Relaxed surfaces of InY3As4 (Pm-3m)

Miller indices refer to the conventional cell with roughly a = 5.8 Å. A slab's termination, or an adsorbate's site, needn't be the most stable one. Unless it was free, the lattice is the bulk crystal's, which may come from another functional.

A (100) slab (12 As, 3 In and 9 Y atoms), relaxed in r2SCAN with the first 8 atoms held:
24
Lattice="5.8181 0 0 0 5.8181 0 0 0 29.8452" pbc="T T F"
In 0 0 13.468
As 2.909 0 13.468
As 0 2.909 13.468
Y 2.909 2.909 13.468
As 0 0 16.377
Y 2.909 0 16.377
Y 0 2.909 16.377
As 2.909 2.909 16.377
As 2.909 0 7.555
As 0 2.909 7.555
Y 2.909 2.909 7.7
In 0 0 7.859
Y 2.909 0 10.527
Y 0 2.909 10.527
As 2.909 2.909 10.545
As 0 0 10.635
As 2.909 0 19.276
As 0 2.909 19.276
Y 2.909 2.909 19.272
In 0 0 19.588
Y 2.909 0 22.076
Y 0 2.909 22.076
As 2.909 2.909 22.202
As 0 0 22.436

A (310) slab (24 As, 6 In and 18 Y atoms), relaxed in r2SCAN with the first 20 atoms held:
48
Lattice="5.8181 0 0 0 18.3984 0 0 0 28.1789" pbc="T T F"
As 0 4.6 12.25
Y 2.909 4.6 12.25
As 0 13.799 12.25
Y 2.909 13.799 12.25
In 0 1.84 13.17
As 2.909 1.84 13.17
Y 0 11.039 13.17
As 2.909 11.039 13.17
As 0 8.279 14.089
Y 2.909 8.279 14.089
As 0 17.479 14.089
Y 2.909 17.479 14.089
Y 0 5.52 15.009
As 2.909 5.52 15.009
In 0 14.719 15.009
As 2.909 14.719 15.009
As 0 2.76 15.929
Y 2.909 2.76 15.929
As 0 11.959 15.929
Y 2.909 11.959 15.929
As 2.909 18.2 7.655
In 0 18.019 8.072
As 0 15.302 8.565
Y 2.909 15.533 8.625
As 2.909 12.762 9.451
In 0 12.691 9.723
Y 2.909 0.722 10.336
As 0 9.951 10.357
As 0 0.984 10.454
Y 2.909 10.091 10.479
As 2.909 7.305 11.266
Y 0 16.529 11.321
As 2.909 16.507 11.346
In 0 7.326 11.573
Y 0 18.381 16.725
As 2.909 9.285 16.826
As 2.909 0.049 16.881
In 0 9.288 17.162
Y 2.909 15.654 17.647
As 0 6.51 17.775
Y 2.909 6.69 17.76
As 0 15.738 17.885
Y 0 12.966 18.54
As 2.909 12.967 18.688
Y 2.909 10.226 19.51
As 0 10.367 19.826
Y 0 7.643 20.293
As 2.909 7.521 20.475

A (110) slab (12 As, 3 In and 9 Y atoms), relaxed in r2SCAN with the first 12 atoms held:
24
Lattice="5.8181 0 0 0 8.228 0 0 0 27.642" pbc="T T F"
As 0 2.057 11.764
Y 2.909 2.057 11.764
As 0 6.171 11.764
Y 2.909 6.171 11.764
In 0 0 13.821
As 2.909 0 13.821
Y 0 4.114 13.821
As 2.909 4.114 13.821
As 0 2.057 15.878
Y 2.909 2.057 15.878
As 0 6.171 15.878
Y 2.909 6.171 15.878
As 0 6.236 7.539
Y 2.909 6.117 7.918
In 0 4.49 9.62
As 2.909 4.05 9.693
As 2.909 8.224 9.699
Y 0 8.153 9.778
As 2.909 4.05 17.949
Y 0 8.153 17.864
As 2.909 8.224 17.943
In 0 4.49 18.022
Y 2.909 6.117 19.724
As 0 6.236 20.103
